Relaxed structures from a DFT study of N on O's site in a stack of amorphous Al2O3 between Mo(110) electrodes

They can include metastable forms and reference structures, such as a clean host or a free molecule. Learned potentials proposed many of the starting structures, and made any amorphous part.

A periodic cell (Al66Mo80NO98), relaxed in r2SCAN:
245
Lattice="10.3305 0 0 -0.961 10.8722 0 0.2817 -0.5914 27.2371" pbc="T T T"
Mo 1.248 0.724 0.027
Mo 8.73 4.189 0.033
Mo 3.183 8.194 0.009
Mo 8.927 1.413 0.068
Mo 3.628 2.807 0.076
Mo 6.093 4.954 0.102
Mo 0.814 6.145 0.056
Mo 8.537 6.851 0.063
Mo 5.453 10.549 0.051
Mo 7.013 8.635 2.134
Mo 7.762 0.489 2.197
Mo 5.087 1.169 2.189
Mo 2.47 1.811 2.164
Mo -0.147 2.498 2.2
Mo 7.508 3.163 2.211
Mo 4.872 3.88 2.179
Mo 2.247 4.525 2.187
Mo -0.367 5.163 2.195
Mo 7.286 5.932 2.213
Mo 4.615 6.589 2.206
Mo 1.983 7.219 2.182
Mo -0.646 7.915 2.205
Mo 4.363 9.322 2.159
Mo 1.751 9.957 2.15
Mo -0.874 10.639 2.205
Mo 3.91 0.13 4.407
Mo 1.283 0.768 4.433
Mo 8.955 1.464 4.438
Mo 6.313 2.163 4.409
Mo 3.663 2.834 4.425
Mo 1.038 3.48 4.398
Mo 8.722 4.189 4.426
Mo 6.069 4.872 4.428
Mo 3.431 5.542 4.417
Mo 0.795 6.218 4.407
Mo 8.467 6.918 4.384
Mo 5.817 7.609 4.419
Mo 3.184 8.284 4.421
Mo 0.566 8.936 4.425
Mo 8.228 9.632 4.434
Mo 5.594 10.311 4.403
Mo 5.13 1.109 6.627
Mo 2.244 4.556 6.644
Mo -0.39 5.175 6.585
Mo 7.256 5.881 6.621
Mo 4.644 6.617 6.63
Mo -0.632 7.923 6.635
Mo 7.016 8.643 6.637
Mo 4.374 9.296 6.648
Mo -0.882 10.649 6.643
Mo 7.767 0.468 6.673
Mo 2.479 1.821 6.68
Mo -0.152 2.496 6.659
Mo 7.543 3.18 6.656
Mo 4.881 3.845 6.684
Mo 1.984 7.239 6.655
Mo 1.75 9.947 6.679
Mo 8.499 6.85 8.642
Mo 3.898 0.097 8.821
Mo 9.158 1.454 8.818
Mo 3.716 2.773 8.813
Mo 3.346 5.471 8.753
Mo 5.776 7.597 8.758
Mo 0.508 8.972 8.798
Mo 1.348 0.721 8.914
Mo 6.312 2.146 8.908
Mo 0.97 3.615 8.875
Mo 8.727 4.209 8.887
Mo 5.97 4.945 8.896
Mo 0.677 6.26 8.918
Mo 3.181 8.134 8.863
Mo 5.646 10.397 8.931
Mo 8.249 9.613 8.96
N 7.136 3.653 9.953
O 2.699 4.041 10.235
O 9.816 3.054 10.278
O 1.313 7.663 10.414
O 4.344 7.796 10.771
O 3.969 -0.224 11.009
O 1.169 1.002 11.045
Al 8.291 7.724 11.05
Al 7.858 0.466 11.078
Al 4.982 1.393 11.123
Al 9.496 10.402 11.145
O 5.473 5.026 11.222
Al 4.439 9.544 11.209
Al 6.905 4.078 11.73
Al 5.303 6.654 11.674
O 3.47 1.978 11.89
O 8.099 2.08 11.934
Al 2.6 3.464 11.894
Al 2.543 0.354 11.989
O 6.93 7.274 12.085
Al 0.808 8 12.096
Al 9.581 3.192 12.173
O 8.54 4.714 12.16
O 0.516 9.712 12.165
O 8.119 10.603 12.307
O 9.514 7.312 12.395
O 0.966 3.658 12.552
O 5.878 1.059 12.713
O 4.03 9.478 12.972
O 6.301 3.508 13.343
O 3.265 4.152 13.405
Al 8.977 5.88 13.39
O 4.873 6.939 13.39
O 1.854 7.606 13.531
Al 7.426 2.084 13.601
O 2.979 0.257 13.752
Al 6.589 7.385 13.849
Al 4.792 0.276 13.873
Al 3.59 8.061 13.863
O 9.034 2.926 14.022
Al 7.911 10.319 14.02
Al 1.585 4.326 14.2
Al 4.782 3.708 14.252
O 0.138 5.587 14.278
O 6.967 8.937 14.35
O 7.615 6.11 14.534
O 7.753 0.696 14.696
O 10.432 -0.306 14.92
Al 1.886 -0.119 15.082
O 4.591 2.151 15.093
Al 1.173 6.813 15.054
O 1.027 3.123 15.301
O 5.177 5.069 15.348
O 2.388 5.583 15.369
O 4.382 10.444 15.361
O 3.791 7.869 15.61
Al 9.562 3.278 15.708
O 1.668 9.348 15.876
Al 3.927 6.126 16.026
Al 6.933 -0.103 16.125
Al 6.821 5.332 16.154
O 2.076 1.142 16.288
O 7.901 3.838 16.274
Al 9.877 -0.028 16.62
Al 3.754 1.621 16.556
Al 3.518 9.459 16.643
O 0.449 7.088 16.663
O 7.464 9.906 16.729
O 9.758 1.744 16.897
O 6.71 6.88 17.043
Al 1.384 2.711 17.093
O 6.786 1.243 17.291
O 0.211 4.157 17.255
Al 0.848 8.672 17.389
O 4.247 0.283 17.558
Al 6.719 8.515 17.636
O 5.198 9.527 17.551
O -0.27 10.026 17.604
O 3.171 2.911 17.674
Al 6.978 2.96 17.66
O 5.994 4.393 17.704
O 4.019 6.198 17.73
Al 0.399 5.739 17.91
O 2.605 8.675 18.093
Al 5.719 0.318 18.635
Al 9.532 1.934 18.689
O 8.277 3.153 18.93
Al 5.299 5.547 18.859
O 1.732 6.197 18.996
Al 3.248 7.195 18.988
O 0.866 2.343 19.073
O 9.382 0.28 19.208
O 9.525 5.949 19.17
O 0.348 8.428 19.19
O 5.563 2.161 19.256
Al 3.981 2.956 19.259
O 7.344 8.557 19.312
Al -0.554 9.948 19.452
Al 2.2 9.656 19.646
Al 8.381 4.767 19.694
O 4.936 7.174 19.747
O 3.971 4.614 19.846
O 3.758 10.299 19.944
O 1.883 -0.064 20.049
O 6.931 0.287 20.046
O 6.712 5.295 20.067
Al 0.801 7.037 20.31
Al 7.397 10.132 20.375
Al 1.581 1.617 20.519
Al 6.443 7.614 20.63
O 2.347 8.167 20.596
O 3.25 2.13 20.682
Al 6.514 1.872 20.891
O 9.034 9.828 21.158
O 9.105 4.582 21.352
Al 3.224 5.035 21.417
Al 4.735 10.079 21.398
O 8.111 2.024 21.511
O 6.279 9.173 21.466
O 5.647 3.303 21.625
O -0.355 7.459 21.631
O 1.911 6.138 21.676
Al 6.174 4.99 21.925
O 0.572 2.043 21.966
O 7.279 6.623 21.981
Al 9.343 2.984 22.121
O 4.606 5.86 22.144
O 5.409 0.857 22.158
Al 4.2 2.433 22.25
Al 8.988 6.152 22.162
Al 2.632 7.722 22.367
O 3.896 8.966 22.506
O 2.937 3.74 22.577
Al -0.464 9.067 22.589
O 1.371 -0.285 23.433
O 1.216 8.305 23.5
Al 0.674 1.316 23.662
O 8.39 8.875 23.651
O 9.26 3.491 23.806
O 6.157 4.728 23.774
O 8.925 6.147 23.905
O 4.378 2.176 24.021
Al 4.773 5.981 23.96
O 5.841 7.413 24.03
O 5.749 10.233 23.99
Al 5.489 0.714 24.075
O 9.289 0.946 24.065
O 3.315 7.138 24.076
Al 7.588 7.318 24.15
Al 4.607 8.782 24.203
Al 7.48 10.279 24.249
Al 2.369 3.935 24.273
O 1.16 5.293 24.448
O 6.716 1.964 24.719
O 1.474 2.482 24.717
Al 1.505 9.815 24.713
O 3.306 10.251 24.699
Al 5.47 3.421 24.863
O 3.895 4.661 24.913
Al 9.741 4.873 24.913
Al 1.663 7.015 24.882
Al 8.461 2.353 24.976
O 7.741 7.43 25.953
O 4.919 8.466 26.033
O 7.503 10.15 26.007
Mo 4.143 -0.366 27.092
Mo 1.273 2.804 27.061
Mo 3.745 4.987 27.126
Mo 0.859 8.383 27.149
Mo 6.554 1.7 27.169
Mo 6.084 7.036 27.206
Mo 8.585 8.942 27.233

A periodic cell (Al66Mo80NO98), relaxed in r2SCAN:
245
Lattice="10.3305 0 0 -0.961 10.8722 0 0.2817 -0.5914 27.2371" pbc="T T T"
Mo 1.284 0.696 0.022
Mo 8.757 4.164 0.031
Mo 3.22 8.192 0.025
Mo 5.485 10.526 0.048
Mo 8.955 1.389 0.062
Mo 3.656 2.785 0.076
Mo 6.119 4.933 0.101
Mo 0.844 6.12 0.052
Mo 8.56 6.826 0.066
Mo 7.045 8.606 2.144
Mo 7.793 0.457 2.193
Mo 5.121 1.142 2.186
Mo 2.503 1.784 2.167
Mo -0.11 2.467 2.195
Mo 7.543 3.137 2.208
Mo 4.903 3.854 2.179
Mo 2.279 4.498 2.189
Mo -0.333 5.134 2.192
Mo 7.318 5.905 2.214
Mo 4.645 6.557 2.208
Mo 2.013 7.189 2.189
Mo -0.608 7.881 2.194
Mo 4.397 9.284 2.156
Mo 1.783 9.937 2.163
Mo -0.843 10.608 2.204
Mo 3.947 0.087 4.392
Mo 1.327 0.74 4.435
Mo 8.997 1.434 4.425
Mo 6.344 2.137 4.413
Mo 3.704 2.807 4.434
Mo 1.078 3.458 4.398
Mo 8.765 4.159 4.422
Mo 6.109 4.842 4.426
Mo 3.473 5.513 4.429
Mo 0.84 6.191 4.412
Mo 8.514 6.879 4.393
Mo 5.854 7.576 4.421
Mo 3.233 8.245 4.433
Mo 0.597 8.906 4.431
Mo 8.285 9.585 4.409
Mo 5.627 10.29 4.412
Mo 7.832 0.386 6.593
Mo 5.168 1.097 6.647
Mo -0.111 2.447 6.644
Mo 7.57 3.155 6.649
Mo -0.36 5.127 6.628
Mo 7.3 5.855 6.617
Mo -0.587 7.898 6.646
Mo 7.062 8.598 6.634
Mo -0.847 10.625 6.646
Mo 2.515 1.79 6.669
Mo 4.926 3.825 6.701
Mo 2.281 4.512 6.658
Mo 4.701 6.552 6.669
Mo 2.012 7.206 6.653
Mo 4.413 9.25 6.655
Mo 1.793 9.925 6.683
Mo 3.373 5.51 8.745
Mo 8.496 6.803 8.659
Mo 3.934 0.084 8.826
Mo 9.131 1.517 8.81
Mo 6.467 1.998 8.756
Mo 8.73 4.23 8.841
Mo 5.853 7.56 8.751
Mo 0.554 8.956 8.793
Mo 1.404 0.733 8.9
Mo 3.795 2.83 8.882
Mo 1.062 3.543 8.871
Mo 0.772 6.26 8.904
Mo 3.25 8.132 8.876
Mo 5.689 10.345 8.913
Mo 6.133 4.745 9.029
Mo 8.292 9.609 8.956
N 5.575 3.015 10.257
O 9.809 3.089 10.256
O 2.724 4.109 10.259
O 1.342 7.679 10.421
O 4.37 7.859 10.78
O 3.98 -0.141 11.021
Al 7.849 0.521 11.021
O 1.17 1.028 11.014
Al 8.283 7.835 11.038
Al 9.471 10.454 11.135
Al 4.948 1.51 11.186
O 5.735 5.27 11.152
Al 4.439 9.62 11.216
Al 6.803 3.932 11.634
Al 5.376 6.808 11.726
O 7.915 2.242 11.82
O 3.409 2.01 11.938
Al 2.554 3.5 11.896
Al 2.521 0.381 11.992
Al 9.527 3.253 12.129
O 8.447 4.724 12.085
O 6.943 7.524 12.136
Al 0.798 8.028 12.085
O 0.486 9.742 12.157
O 9.071 -0.062 12.314
O 9.51 7.32 12.347
O 0.916 3.708 12.524
O 5.847 1.091 12.728
O 4.001 9.514 12.973
O 6.226 3.55 13.329
Al 8.922 5.892 13.314
O 3.223 4.203 13.395
O 4.897 7.004 13.426
O 1.831 7.633 13.532
Al 7.351 2.132 13.572
O 2.946 0.268 13.757
Al 4.753 0.311 13.887
O 9.001 2.919 13.944
Al 6.606 7.497 13.902
Al 3.569 8.096 13.871
Al 7.89 10.434 14.012
Al 1.537 4.364 14.18
O 0.084 5.608 14.244
Al 4.73 3.738 14.253
O 6.955 9.059 14.397
O 7.597 6.156 14.494
O 7.709 0.779 14.699
O 10.406 -0.255 14.923
Al 1.12 6.829 15.036
Al 1.86 -0.091 15.089
O 4.544 2.168 15.083
O 0.987 3.137 15.264
O 5.135 5.087 15.351
O 2.342 5.606 15.365
O 4.352 10.469 15.364
O 3.756 7.891 15.619
Al 9.531 3.278 15.651
O 1.643 9.38 15.882
Al 3.888 6.147 16.026
Al 6.91 -0.071 16.113
Al 6.798 5.374 16.115
O 7.881 3.859 16.208
O 2.047 1.176 16.289
Al 9.861 -0.002 16.629
Al 3.728 1.641 16.561
Al 3.492 9.48 16.646
O 0.415 7.11 16.652
O 7.437 9.967 16.757
O 9.733 1.772 16.885
O 6.69 6.952 16.944
Al 1.357 2.745 17.072
O 0.2 4.18 17.233
O 6.739 1.282 17.275
Al 0.829 8.685 17.385
O 5.171 9.556 17.548
O 4.211 0.301 17.565
Al 6.984 2.996 17.607
Al 6.695 8.551 17.619
O -0.288 10.04 17.602
O 3.149 2.936 17.671
O 6.022 4.445 17.688
O 3.999 6.196 17.733
Al 0.364 5.759 17.9
O 2.587 8.684 18.091
Al 5.696 0.343 18.631
Al 9.518 1.954 18.681
O 8.26 3.168 18.896
Al 5.266 5.529 18.874
O 1.702 6.209 18.989
Al 3.23 7.201 18.983
O 0.848 2.363 19.073
O 9.471 5.96 19.137
O 9.375 0.301 19.208
O 0.333 8.438 19.187
O 5.523 2.17 19.266
Al 3.94 2.949 19.268
O 7.32 8.572 19.298
Al -0.57 9.958 19.449
Al 2.188 9.669 19.641
Al 8.354 4.768 19.684
O 4.925 7.17 19.744
O 3.941 4.609 19.849
O 3.744 10.309 19.943
O 1.866 -0.056 20.044
O 6.916 0.305 20.034
O 6.681 5.258 20.073
Al 0.802 7.057 20.312
Al 7.381 10.15 20.362
Al 1.554 1.622 20.516
Al 6.427 7.634 20.623
O 2.338 8.178 20.593
O 3.221 2.13 20.695
Al 6.49 1.886 20.883
O 9.017 9.834 21.152
O 9.106 4.591 21.335
Al 3.212 5.034 21.429
Al 4.722 10.089 21.393
O 8.092 2.053 21.489
O 6.269 9.192 21.458
O 5.62 3.304 21.634
O -0.359 7.469 21.626
O 1.907 6.147 21.675
Al 6.162 4.989 21.918
O 0.553 2.045 21.964
O 7.27 6.63 21.95
Al 9.332 2.995 22.113
O 4.596 5.861 22.145
Al 8.976 6.16 22.142
O 5.399 0.858 22.162
Al 4.182 2.429 22.26
Al 2.632 7.727 22.366
O 3.899 8.965 22.502
O 2.924 3.741 22.589
Al -0.47 9.075 22.58
O 1.369 -0.282 23.424
O 1.219 8.308 23.498
O 8.391 8.872 23.646
Al 0.669 1.319 23.658
O 9.258 3.491 23.801
O 6.16 4.73 23.768
O 8.922 6.143 23.886
O 4.375 2.175 24.03
Al 4.777 5.983 23.959
O 5.851 7.413 24.022
O 5.752 10.233 23.994
Al 5.49 0.713 24.077
O 9.285 0.944 24.057
O 3.321 7.142 24.078
Al 7.596 7.318 24.156
Al 4.612 8.779 24.201
Al 7.483 10.276 24.247
Al 2.371 3.932 24.289
O 1.165 5.294 24.46
O 6.719 1.965 24.715
O 1.473 2.476 24.716
Al 1.508 9.82 24.709
O 3.314 10.242 24.697
Al 5.476 3.423 24.86
O 3.902 4.665 24.915
Al 9.739 4.874 24.904
Al 1.667 7.019 24.88
Al 8.463 2.35 24.975
O 7.765 7.412 25.954
O 4.94 8.452 26.03
O 7.529 10.129 26.003
Mo 4.169 -0.392 27.093
Mo 1.296 2.779 27.066
Mo 3.777 4.956 27.13
Mo 6.579 1.676 27.17
Mo 6.112 7.007 27.203
Mo 0.889 8.352 27.153
Mo 8.616 8.923 27.23

A periodic cell (Al66Mo80NO98), relaxed in r2SCAN:
245
Lattice="10.3305 0 0 -0.961 10.8722 0 0.2817 -0.5914 27.2371" pbc="T T T"
Mo 1.242 0.74 0.024
Mo 8.719 4.207 0.027
Mo 3.177 8.217 0.007
Mo 8.293 9.557 0.002
Mo 5.45 10.568 0.046
Mo 8.919 1.436 0.069
Mo 3.621 2.828 0.073
Mo 6.088 4.974 0.092
Mo 0.806 6.165 0.056
Mo 8.533 6.87 0.065
Mo 7.002 8.655 2.133
Mo 1.738 9.978 2.148
Mo 7.745 0.507 2.195
Mo 5.076 1.184 2.181
Mo 2.456 1.835 2.167
Mo -0.161 2.514 2.196
Mo 7.494 3.184 2.208
Mo 4.86 3.9 2.173
Mo 2.234 4.54 2.186
Mo -0.376 5.18 2.2
Mo 7.275 5.95 2.207
Mo 4.602 6.604 2.2
Mo 1.972 7.237 2.182
Mo -0.656 7.933 2.201
Mo 4.349 9.339 2.154
Mo -0.884 10.656 2.206
Mo 3.894 0.152 4.404
Mo 1.268 0.791 4.431
Mo 8.946 1.489 4.437
Mo 6.296 2.192 4.413
Mo 3.654 2.845 4.407
Mo 1.032 3.505 4.409
Mo 8.712 4.21 4.421
Mo 6.05 4.897 4.427
Mo 3.415 5.559 4.421
Mo 0.783 6.243 4.405
Mo 8.457 6.94 4.38
Mo 5.8 7.633 4.408
Mo 3.173 8.304 4.414
Mo 0.557 8.954 4.434
Mo 8.219 9.656 4.427
Mo 5.583 10.337 4.397
Mo 5.122 1.138 6.621
Mo 2.222 4.561 6.639
Mo 9.925 5.194 6.584
Mo 7.249 5.917 6.59
Mo 4.606 6.646 6.627
Mo -0.64 7.954 6.631
Mo 7.004 8.67 6.623
Mo 4.354 9.331 6.636
Mo 7.751 0.494 6.671
Mo 2.46 1.833 6.677
Mo 10.149 2.516 6.657
Mo 7.526 3.212 6.662
Mo 4.848 3.893 6.693
Mo 1.983 7.237 6.682
Mo 1.742 9.963 6.678
Mo 9.434 10.672 6.653
Mo 8.494 6.879 8.618
Mo 5.777 7.649 8.712
Mo 3.897 0.129 8.835
Mo 9.141 1.493 8.827
Mo 3.689 2.748 8.783
Mo 5.954 4.99 8.817
Mo 0.5 8.995 8.813
Mo 1.336 0.724 8.906
Mo 6.301 2.202 8.929
Mo 0.947 3.658 8.872
Mo 8.694 4.252 8.897
Mo 0.704 6.272 8.886
Mo 3.206 8.19 8.861
Mo 5.634 10.447 8.9
Mo 3.404 5.478 8.97
Mo 8.235 9.616 8.974
N 7.034 3.826 10.015
O 2.582 3.917 10.212
O 9.807 3.052 10.289
O 1.306 7.668 10.417
O 4.766 5.234 10.656
O 4.405 7.938 10.728
O 3.992 -0.19 11.028
Al 7.867 0.487 11.034
Al 8.266 7.616 11.036
O 1.175 1.036 11.072
Al 4.996 1.439 11.128
Al 9.496 10.43 11.143
Al 4.496 9.635 11.229
Al 5.192 6.624 11.554
Al 7.216 3.824 11.78
O 8.061 2.155 11.932
Al 2.645 3.465 11.909
Al 2.549 0.367 11.998
O 3.506 1.984 11.955
O 6.913 6.89 11.986
Al 0.789 8.009 12.09
Al 9.706 3.115 12.214
O 8.713 4.65 12.213
O 0.509 9.723 12.167
O 9.101 -0.131 12.308
O 9.492 7.309 12.405
O 1.033 3.621 12.605
O 5.903 1.076 12.754
O 4.06 9.487 12.981
O 6.315 3.546 13.29
O 4.837 6.898 13.29
O 3.309 4.19 13.405
Al 9.03 5.87 13.412
O 1.857 7.614 13.52
Al 7.417 2.012 13.638
Al 6.583 7.24 13.74
O 2.99 0.239 13.764
Al 3.6 8.05 13.828
Al 4.798 0.256 13.872
O 9.064 2.803 14.038
Al 7.928 10.264 13.981
O 7.048 8.813 14.092
Al 4.812 3.723 14.246
Al 1.629 4.33 14.23
O 0.185 5.585 14.291
O 7.644 6.058 14.534
O 7.75 0.608 14.699
O 9.48 10.523 14.906
Al 1.892 -0.149 15.085
O 4.629 2.178 15.107
Al 1.203 6.828 15.061
O 1.055 3.119 15.317
O 5.213 5.097 15.321
O 2.419 5.593 15.382
O 4.38 10.444 15.371
O 3.836 7.867 15.576
Al 9.581 3.227 15.717
O 1.673 9.309 15.873
Al 3.961 6.135 16.024
Al 6.925 -0.127 16.147
Al 6.849 5.308 16.155
O 2.095 1.119 16.284
O 7.91 3.796 16.258
Al 9.862 -0.076 16.596
Al 3.771 1.613 16.55
Al 3.523 9.442 16.642
O 7.458 9.821 16.647
O 0.455 7.065 16.668
O 9.76 1.699 16.88
Al 1.404 2.687 17.105
O 6.731 6.843 17.067
O 6.813 1.217 17.303
O 0.209 4.122 17.268
Al 0.852 8.646 17.395
O 4.26 0.273 17.555
Al 6.722 8.482 17.64
O 5.209 9.511 17.552
O -0.283 9.99 17.59
O 3.182 2.897 17.672
Al 6.978 2.938 17.669
O 5.993 4.371 17.675
O 4.038 6.198 17.726
Al 0.407 5.712 17.908
O 2.617 8.657 18.087
Al 5.721 0.31 18.645
Al 9.539 1.911 18.669
Al 5.324 5.533 18.846
O 8.294 3.135 18.916
O 1.74 6.179 18.99
Al 3.259 7.176 18.995
O 0.877 2.308 19.055
O 9.376 0.256 19.182
O 5.573 2.161 19.242
O 9.533 5.934 19.166
O 0.366 8.418 19.195
Al 3.987 2.952 19.26
O 7.351 8.561 19.31
Al -0.554 9.931 19.446
Al 2.205 9.635 19.645
Al 8.395 4.744 19.695
O 4.963 7.161 19.738
O 3.972 4.612 19.836
O 3.759 10.29 19.945
O 1.887 -0.081 20.039
O 6.932 0.289 20.048
O 6.715 5.223 20.049
Al 0.806 7.014 20.31
Al 7.4 10.138 20.374
Al 1.586 1.6 20.514
Al 6.445 7.632 20.633
O 2.372 8.14 20.584
O 3.252 2.121 20.676
Al 6.512 1.872 20.895
O 9.038 9.83 21.152
O 9.122 4.58 21.35
Al 3.222 5.025 21.412
Al 4.734 10.08 21.404
O 8.111 2.033 21.503
O 6.283 9.184 21.467
O 5.631 3.294 21.619
O -0.356 7.457 21.623
O 1.905 6.125 21.672
Al 6.167 4.983 21.905
O 7.272 6.611 21.933
O 0.574 2.036 21.956
Al 9.349 2.983 22.122
O 4.6 5.858 22.134
O 5.407 0.855 22.157
Al 8.977 6.154 22.153
Al 4.193 2.425 22.253
Al 2.637 7.711 22.366
O 3.898 8.959 22.5
O 2.931 3.733 22.572
Al -0.458 9.066 22.587
O 1.375 -0.284 23.427
O 1.218 8.305 23.488
O 8.391 8.882 23.647
Al 0.678 1.317 23.66
O 9.261 3.499 23.802
O 6.155 4.723 23.756
O 8.908 6.154 23.896
O 4.376 2.174 24.02
Al 4.779 5.98 23.952
O 5.849 7.413 24.016
O 5.75 10.235 23.981
Al 5.488 0.714 24.081
O 9.29 0.955 24.054
O 3.318 7.136 24.071
Al 7.594 7.336 24.173
Al 4.608 8.782 24.201
Al 7.481 10.29 24.245
Al 2.364 3.942 24.27
O 1.155 5.302 24.438
O 6.718 1.968 24.712
O 1.472 2.487 24.71
Al 1.507 9.817 24.713
O 3.308 10.25 24.691
Al 5.469 3.423 24.856
O 3.895 4.664 24.905
Al 9.736 4.884 24.91
Al 1.665 7.02 24.884
Al 8.461 2.363 24.974
O 7.741 7.454 25.961
O 4.922 8.471 26.027
O 7.497 10.169 26.003
Mo 4.133 -0.349 27.096
Mo 1.265 2.821 27.066
Mo 3.735 5.004 27.124
Mo 0.856 8.402 27.144
Mo 6.545 1.717 27.162
Mo 6.077 7.047 27.206
